Relaxed structures: I4/mmm In(101) on P21/c MoO2(010)

3 cells of In(101) on 1 of MoO2(010), with [13-1] along [100]; the film is strained by −1.8% and −4.0% in the plane and +4.8% along its normal. The learned potential PET-MAD placed the film on the substrate, for up to three pairs of terminations. DFT then relaxed up to 6 Å on each side of the interface, with the rest of the substrate held and the rest of the film rigid, and the same atoms of each slab alone.

The interface (In15Mo10O20), relaxed in r2SCAN+rVV10:
45
Lattice="5.5338 0 0 -2.6986 4.8711 0 0 0 38.4" pbc="T T F"
O 0.161 0.01 6.512
O -0.855 2.703 6.806
Mo 4.905 1.095 7.858
Mo -1.967 3.765 7.955
O 3.235 1.938 8.724
O 1.826 4.236 8.789
O 0.453 1.832 9.181
O -0.8 4.432 9.252
Mo 2.061 1.383 10.274
Mo 0.754 3.479 10.335
O 3.636 0.439 11.216
O 2.386 3.035 11.329
O 0.956 0.585 11.635
O -0.492 2.874 11.722
Mo 4.865 1.039 12.677
Mo -2.03 3.832 12.753
O 3.322 1.985 13.664
O 1.859 4.263 13.767
O 0.445 1.839 14.089
O -0.796 4.414 14.19
Mo 2.084 1.399 15.091
Mo 0.761 3.477 15.18
O 3.67 0.463 16.089
O 2.416 3.027 16.204
O 0.984 0.613 16.502
O -0.409 2.923 16.732
Mo 4.84 1.029 17.483
Mo -2.107 3.87 17.593
O 3.452 2.034 18.613
O 1.801 4.336 18.648
In 1.722 1.081 19.683
In -0.841 2.81 20.476
In 1.804 4.345 20.867
In 2.622 1.559 22.706
In -0.083 3.198 23.565
In 5.482 0.013 23.672
In 1.811 0.093 26.29
In -0.933 1.716 26.29
In 1.857 3.34 26.29
In 3.668 0.068 29.077
In 0.924 1.692 29.077
In -1.82 3.316 29.077
In -0.006 0.064 31.862
In 2.783 1.687 31.862
In 0.039 3.311 31.862

The strained slab of I4/mmm In(101) alone (In15), relaxed in r2SCAN+rVV10:
15
Lattice="5.5338 0 0 -2.6986 4.8711 0 0 0 25.6" pbc="T T F"
In 0.833 1.617 7.17
In 3.622 3.241 7.165
In 0.878 4.865 7.168
In 5.454 0.012 9.983
In 2.71 1.636 9.982
In -0.034 3.26 9.98
In 1.764 0.056 12.797
In 4.554 1.68 12.797
In 1.81 3.304 12.797
In 3.621 0.032 15.584
In 0.877 1.656 15.584
In 3.666 3.28 15.584
In 5.481 0.027 18.369
In 2.737 1.651 18.369
In -0.008 3.275 18.369
